Relaxed point defects in LiCa3SbO6 (R-3c)

Each is one defect in a periodic cell, named by the atoms that it adds and removes. Nearby atoms may have rearranged, and its site needn't be the most stable one. Unless it was free, the lattice is the bulk crystal's, which may come from another functional.

One interstitial O atom (Ca6Li2O13Sb2), relaxed in r2SCAN with the lattice free:
23
Lattice="4.5125 2.7501 3.6948 -4.6852 2.9281 3.7869 0.0664 -5.6129 3.6912" pbc="T T T"
O 0.6 -1.398 2.429
Li -0.254 0.259 2.8
O 2.797 2.149 2.89
O -0.596 1.427 4.342
O -2.985 3.472 4.543
O 1.675 -0.385 4.634
Ca 1.612 -2.753 4.713
O -1.136 -1.303 4.679
Ca -3.078 0.043 4.696
Ca 1.435 2.79 4.735
O -0.848 -4.321 4.833
O 4.143 1.287 4.992
Sb 0.009 0 5.624
Ca -1.882 2.737 6.442
O 0.869 4.337 6.357
Ca -1.492 -2.729 6.508
Ca 3.058 0 6.604
O 1.06 1.335 6.652
O -1.527 0.4 6.825
O 0.553 -1.458 6.89
Li 0.034 0.078 8.217
O 0.067 1.407 9.619
Sb -0.085 0.096 11.043
